Relaxed point defects in Ti2V3C4 (C2/m)

Each is one defect in a periodic cell, named by the atoms that it adds and removes. Nearby atoms may have rearranged, and its site needn't be the most stable one. Unless it was free, the lattice is the bulk crystal's, which may come from another functional.

One interstitial C atom (C33Ti16V24), relaxed in r2SCAN with the lattice free:
73
Lattice="3.515 5.9241 -6.3808 -7.0299 0 12.7615 9.813 0 -0.0204" pbc="T T T"
V 13.29 5.923 -6.388
C 7.076 5.923 -5.77
V 10.608 5.923 -5.249
C 9.357 4.446 -4.501
C 4.459 5.923 -4.505
Ti 3.174 4.437 -3.902
Ti 8.07 5.923 -3.908
Ti 5.273 2.959 -2.514
Ti 10.173 4.437 -2.516
Ti 5.277 5.923 -2.51
C 8.866 2.982 -1.921
C 3.99 4.446 -1.917
C 8.887 5.923 -1.913
V 7.628 1.494 -1.182
V 2.73 2.992 -1.177
V 2.739 5.923 -1.169
V 7.626 4.471 -1.146
C 1.357 1.489 -0.635
C 6.274 2.964 -0.64
C 1.366 4.44 -0.641
C 6.271 5.923 -0.648
V 4.893 1.472 -0.015
V 0.009 2.961 -0.008
V 4.939 4.45 -0.022
V 0.057 5.923 -0.03
C 8.465 1.482 0.604
C 3.558 2.958 0.603
C 8.475 4.433 0.598
C 3.563 5.923 0.604
V 2.206 1.451 1.108
V 7.101 2.93 1.139
V 2.204 4.428 1.144
V 7.167 5.923 1.293
C 5.842 1.477 1.879
C 0.966 2.94 1.883
C 5.83 4.433 1.877
C 0.965 5.923 1.886
Ti -0.341 1.485 2.479
Ti 4.559 2.963 2.477
Ti -0.365 4.478 2.491
Ti 4.53 5.923 2.467
C -1.748 5.923 3.182
Ti 6.658 1.485 3.865
Ti 1.758 2.963 3.866
Ti 6.682 4.478 3.853
Ti 1.787 5.923 3.877
C 0.475 1.477 4.464
C 5.351 2.94 4.46
C 0.487 4.433 4.466
C 5.352 5.923 4.458
V -0.85 5.923 5.051
V 4.111 1.451 5.235
V -0.785 2.93 5.204
V 4.113 4.428 5.199
C -2.149 1.482 5.739
C 2.759 2.958 5.741
C -2.158 4.433 5.745
C 2.754 5.923 5.739
V 1.424 1.472 6.359
V -3.506 2.961 6.372
V 1.378 4.45 6.366
C 4.96 1.489 6.979
C 0.043 2.964 6.984
C 4.95 4.44 6.985
V -1.311 1.494 7.525
V 3.587 2.992 7.52
V -1.309 4.471 7.489
C 2.315 1.489 8.258
C -2.549 2.982 8.264
Ti -3.88 1.444 8.872
Ti 1.044 2.959 8.858
Ti 3.167 1.444 10.233
C -3.028 1.489 10.847
